Relaxed crystal structures

YZnGaO4 (P4/nbm), relaxed in r2SCAN:
{"group": "P4/nbm", "origin": 2, "cell": {"a": 5.834, "c": 5.264}, "sites": [["Y", "2a", 0.25, 0.25, 0], ["Zn", "2d", 0.75, 0.25, 0.5], ["Ga", "2c", 0.75, 0.25, 0], ["O", "8m", 0.0783, 0.9217, 0.2215]]}

YZnGaO4 (P2/m), relaxed in r2SCAN:
{"group": "P2/m", "cell": {"a": 6.028, "b": 3.445, "c": 8.527, "beta": 104.01}, "sites": [["Y", "1a", 0, 0, 0], ["Y", "1e", 0.5, 0.5, 0], ["Ga", "2m", 0.2085, 0, 0.6354], ["Zn", "2n", 0.7137, 0.5, 0.6426], ["O", "2m", 0.2885, 0, 0.8654], ["O", "2n", 0.7884, 0.5, 0.8778], ["O", "2m", 0.1179, 0, 0.3907], ["O", "2n", 0.6431, 0.5, 0.3837]]}

YZnGaO4 (Pnma), relaxed in r2SCAN:
{"group": "Pnma", "cell": {"a": 11.079, "b": 6.259, "c": 5.112}, "sites": [["Zn", "4a", 0, 0, 0], ["Y", "4c", 0.2731, 0.25, 0.9977], ["Ga", "4c", 0.0817, 0.25, 0.4374], ["O", "4c", 0.0851, 0.25, 0.7908], ["O", "4c", 0.4381, 0.25, 0.2514], ["O", "8d", 0.1584, 0.0242, 0.2657]]}

YZnGaO4 (P21/c), relaxed in r2SCAN:
{"group": "P2_1/a", "cell": {"a": 5.947, "b": 6.881, "c": 8.569, "beta": 102.99}, "sites": [["Y", "4e", 0.7388, 0.1232, -0.029], ["Ga", "4e", 0.9661, 0.1221, 0.6371], ["Zn", "4e", 0.9651, 0.6292, 0.6525], ["O", "4e", 0.0521, 0.1051, 0.862], ["O", "4e", 0.0353, 0.6432, 0.8854], ["O", "4e", 0.8852, 0.1226, 0.4016], ["O", "4e", 0.8654, 0.6324, 0.3636]]}

YZnGaO4 (P4122), relaxed in r2SCAN:
{"group": "P4_122", "cell": {"a": 6.237, "c": 8.691}, "sites": [["Y", "4a", 0, 0.2783, 0], ["Ga", "4b", 0.5, 0.2731, 0], ["Zn", "4c", 0.2482, 0.2482, 0.375], ["O", "8d", 0.9663, 0.7311, 0.2421], ["O", "8d", 0.5, 0.2768, 0.2282]]}

YZnGaO4 (C2/m), relaxed in r2SCAN:
{"group": "I2/m", "cell": {"a": 5.966, "b": 3.446, "c": 17.152, "beta": 104.01}, "sites": [["Y", "4i", 0.0067, 0, 0.2625], ["Ga", "4i", 0.2053, 0, 0.069], ["Zn", "4i", 0.219, 0, 0.5743], ["O", "4i", 0.2635, 0, 0.1817], ["O", "4i", 0.3118, 0, 0.6917], ["O", "4i", 0.1318, 0, 0.9507], ["O", "4i", 0.1331, 0, 0.4329]]}

YZnGaO4 (C2/c), relaxed in r2SCAN:
{"group": "A2/a", "cell": {"a": 6, "b": 6.984, "c": 16.873, "beta": 103.72}, "sites": [["Y", "8f", 0.7464, 0.8738, 0.74], ["Ga", "8f", 0.9632, 0.881, 0.0714], ["Zn", "8f", 0.9599, 0.3723, 0.0674], ["O", "8f", 0.0333, 0.8846, 0.1866], ["O", "8f", 0.0504, 0.3661, 0.1857], ["O", "8f", 0.8663, 0.894, 0.9444], ["O", "8f", 0.8954, 0.3567, 0.9416]]}

YZnGaO4 (P31m), relaxed in r2SCAN:
{"group": "P31m", "cell": {"a": 5.956, "c": 16.744}, "sites": [["Ga", "3c", 0.6679, 0, 0], ["O", "1a", 0, 0, 0.9837], ["O", "2b", "1/3", "2/3", 0.01], ["O", "3c", 0.6933, 0, 0.1127], ["O", "3c", 0.6455, 0, 0.8869], ["Y", "1a", 0, 0, 0.1929], ["Y", "2b", "1/3", "2/3", 0.1657], ["Y", "1a", 0, 0, 0.8365], ["Y", "2b", "1/3", "2/3", 0.8161], ["O", "3c", 0.3519, 0, 0.2392], ["O", "3c", 0.3194, 0, 0.7588], ["Zn", "3c", 0.3434, 0, 0.3545], ["Zn", "3c", 0.3262, 0, 0.6428], ["O", "1a", 0, 0, 0.3809], ["O", "2b", "1/3", "2/3", 0.3868], ["O", "1a", 0, 0, 0.6106], ["O", "2b", "1/3", "2/3", 0.615], ["Ga", "1a", 0, 0, 0.496], ["Ga", "2b", "1/3", "2/3", 0.5005], ["O", "3c", 0.3326, 0, 0.4994]]}

YZnGaO4 (C2), relaxed in r2SCAN:
{"group": "C2", "cell": {"a": 10.378, "b": 5.981, "c": 16.509, "beta": 90.02}, "sites": [["Y", "4c", 0.0016, 0, 0.3308], ["Y", "4c", 0.1649, 0.5006, 0.3349], ["Y", "4c", 0.1666, 0.5055, 0.6968], ["Zn", "4c", 0.0057, 0.6674, 0.1412], ["Zn", "4c", 0.1608, 0.1773, 0.1397], ["Zn", "4c", 0.1675, 0.4998, 0.9956], ["Ga", "2a", 0, 1, 0], ["Ga", "2b", 0, 0.3396, 0.5], ["Ga", "4c", 0.1695, 0.1591, 0.8525], ["Ga", "4c", 0.1697, 0.8321, 0.5001], ["O", "2a", 0, 0.6809, 0], ["O", "2b", 0, 0.0003, 0.5], ["O", "4c", 0.0109, 0.6769, 0.2601], ["O", "4c", 0.0155, 0.3415, 0.614], ["O", "4c", 0.0189, 0.0048, 0.8807], ["O", "4c", 0.157, 0.1805, 0.2575], ["O", "4c", 0.1583, 0.1587, 0.0139], ["O", "4c", 0.1621, 0.4724, 0.8679], ["O", "4c", 0.1634, 0.8097, 0.6141], ["O", "4c", 0.1662, 0.5014, 0.4842], ["O", "4c", 0.1682, 0.1467, 0.7402], ["O", "4c", 0.1772, 0.5203, 0.1194], ["O", "4c", 0.1789, 0.8539, 0.3861]]}

YZnGaO4 (P1), relaxed in r2SCAN:
{"group": "P1", "cell": {"a": 5.989, "b": 5.999, "c": 8.527, "alpha": 76.54, "beta": 96.57, "gamma": 119.97}, "sites": [["Y", "1a", 0, 0.99, 0.03], ["Y", "1a", 0.3363, 0.6717, 0.9841], ["Y", "1a", 0.661, 0.3317, -0.0154], ["O", "1a", 0.3498, 0.9562, 0.1224], ["O", "1a", 0.0006, 0.3124, 0.126], ["O", "1a", 0.6462, 0.6013, 0.126], ["Zn", "1a", 0.3381, 0.8809, 0.3559], ["Ga", "1a", 0.0001, 0.217, 0.3538], ["Ga", "1a", 0.6651, 0.546, 0.3562], ["O", "1a", 0.9754, 0.8851, 0.3385], ["O", "1a", 0.3351, 0.5162, 0.3839], ["O", "1a", 0.6895, 0.23, 0.3838], ["Ga", "1a", 0.0018, 0.7889, 0.6451], ["Zn", "1a", 0.3265, 0.4487, 0.6362], ["Zn", "1a", 0.6725, 0.1209, 0.6362], ["O", "1a", 0.3075, 0.8, 0.6007], ["O", "1a", -0.0015, 0.1064, 0.5904], ["O", "1a", 0.6954, 0.4963, 0.6007], ["O", "1a", -0.0012, 0.7225, 0.8697], ["O", "1a", 0.3172, 0.3598, 0.8702], ["O", "1a", 0.6829, 0.0417, 0.8704]]}

YZnGaO4 (P-1), relaxed in r2SCAN:
{"group": "P-1", "cell": {"a": 5.998, "b": 6.001, "c": 17.029, "alpha": 76.46, "beta": 96.66, "gamma": 119.92}, "sites": [["Y", "1a", 0, 0, 0], ["Y", "1b", 0, 0, 0.5], ["Y", "2i", 0.3341, 0.6539, 0.0171], ["Y", "2i", 0.67, 0.3299, 0.5025], ["O", "2i", 0.6813, 0.6137, 0.0618], ["O", "2i", 0.3477, 0.9858, 0.0637], ["O", "2i", 0.9709, 0.2747, 0.0637], ["Zn", "2i", 0.6724, 0.5435, 0.1771], ["Ga", "2i", 0.3366, 0.8858, 0.178], ["Ga", "2i", 0.9963, 0.2136, 0.178], ["O", "2i", 0.3075, 0.5523, 0.172], ["O", "2i", 0.6668, 0.1761, 0.1961], ["O", "2i", 0.0271, 0.9006, 0.1892], ["Ga", "2i", 0.3369, 0.4524, 0.3211], ["Zn", "2i", 0.6679, 0.1221, 0.3189], ["Zn", "2i", -0.0021, 0.787, 0.3176], ["O", "2i", 0.6444, 0.4721, 0.2977], ["O", "2i", 0.3267, 0.7681, 0.3004], ["O", "2i", 0.0311, 0.1602, 0.2997], ["O", "2i", 0.3372, 0.376, 0.4348], ["O", "2i", 0.6679, 0.0447, 0.4358], ["O", "2i", -0.005, 0.7076, 0.4362]]}

YZnGaO4 (P-1), relaxed in r2SCAN:
{"group": "P-1", "cell": {"a": 6.03, "b": 6.023, "c": 16.881, "alpha": 76.44, "beta": 96.66, "gamma": 120.03}, "sites": [["Ga", "2i", 0.8295, 0.9493, 0.0672], ["Zn", "2i", 0.1726, 0.6201, 0.0685], ["Zn", "2i", 0.4983, 0.2921, 0.07], ["O", "2i", 0.1417, 0.9469, 0.0592], ["O", "2i", 0.8421, 0.2706, 0.07], ["O", "2i", 0.5133, 0.654, 0.0523], ["O", "2i", 0.8208, 0.8509, 0.1864], ["O", "2i", 0.1872, 0.5478, 0.191], ["O", "2i", 0.4929, 0.2176, 0.1891], ["Y", "2i", 0.1675, 0.8367, 0.2442], ["Y", "2i", 0.8355, 0.178, 0.2321], ["Y", "2i", 0.497, 0.4904, 0.2598], ["O", "2i", 0.1455, 0.1101, 0.3139], ["O", "2i", 0.5104, 0.8102, 0.3164], ["O", "2i", 0.8431, 0.4464, 0.3173], ["Zn", "2i", 0.1582, 0.0431, 0.4271], ["Ga", "2i", 0.5037, 0.7194, 0.4291], ["Ga", "2i", 0.8355, 0.3789, 0.4298], ["O", "2i", 0.8013, 0.0297, 0.4533], ["O", "2i", 0.1708, 0.6713, 0.4465], ["O", "2i", 0.5282, 0.4063, 0.4394]]}

YMgGaO4 (P-1), relaxed in r2SCAN:
{"group": "P-1", "cell": {"a": 5.948, "b": 5.952, "c": 17.22, "alpha": 76.73, "beta": 96.55, "gamma": 119.96}, "sites": [["Y", "1a", 0, 0, 0], ["Y", "1b", 0, 0, 0.5], ["Y", "2i", 0.3354, 0.653, 0.0157], ["Y", "2i", 0.6707, 0.3324, 0.4964], ["O", "2i", 0.6815, 0.616, 0.0612], ["O", "2i", 0.3458, 0.9817, 0.0648], ["O", "2i", 0.972, 0.2746, 0.0648], ["Mg", "2i", 0.6693, 0.544, 0.1778], ["Ga", "2i", 0.3375, 0.8855, 0.1774], ["Ga", "2i", 0.9964, 0.2141, 0.1776], ["O", "2i", 0.3177, 0.5504, 0.1729], ["O", "2i", 0.6675, 0.1857, 0.1949], ["O", "2i", 0.0186, 0.8916, 0.1903], ["Ga", "2i", 0.3366, 0.4525, 0.3225], ["Mg", "2i", 0.6661, 0.1197, 0.3179], ["Mg", "2i", 0.001, 0.7889, 0.3169], ["O", "2i", 0.6456, 0.4669, 0.3014], ["O", "2i", 0.3303, 0.7735, 0.2982], ["O", "2i", 0.0271, 0.1592, 0.2994], ["O", "2i", 0.3318, 0.3812, 0.4343], ["O", "2i", 0.664, 0.0355, 0.4354], ["O", "2i", 0.0043, 0.713, 0.4352]]}

YMgGaO4 (Pnma), relaxed in r2SCAN:
{"group": "Pnma", "cell": {"a": 11.016, "b": 6.254, "c": 5.091}, "sites": [["Mg", "4a", 0, 0, 0], ["Y", "4c", 0.2743, 0.25, 0.9935], ["Ga", "4c", 0.0815, 0.25, 0.4356], ["O", "4c", 0.0844, 0.25, 0.7891], ["O", "4c", 0.4371, 0.25, 0.2537], ["O", "8d", 0.1561, 0.0233, 0.2573]]}

YZnGaO4 (Cm), relaxed in r2SCAN:
{"group": "Cm", "cell": {"a": 6, "b": 10.408, "c": 8.509, "beta": 103.64}, "sites": [["Y", "2a", 0, 0, 0], ["Y", "4b", 0.0115, 0.3323, 0.0476], ["Zn", "2a", 0.2331, 0, 0.6793], ["Zn", "4b", 0.2949, 0.163, 0.3945], ["Ga", "2a", 0.8033, 0, 0.3866], ["Ga", "4b", 0.2234, 0.3324, 0.6736], ["O", "2a", 0.1227, 0, 0.4431], ["O", "2a", 0.321, 0, 0.909], ["O", "2a", 0.7365, 0, 0.1608], ["O", "2a", 0.8673, 0, 0.6901], ["O", "4b", 0.1564, 0.3487, 0.4279], ["O", "4b", 0.209, 0.1592, 0.1601], ["O", "4b", 0.2894, 0.3226, 0.9044], ["O", "4b", 0.3963, 0.1814, 0.6451]]}
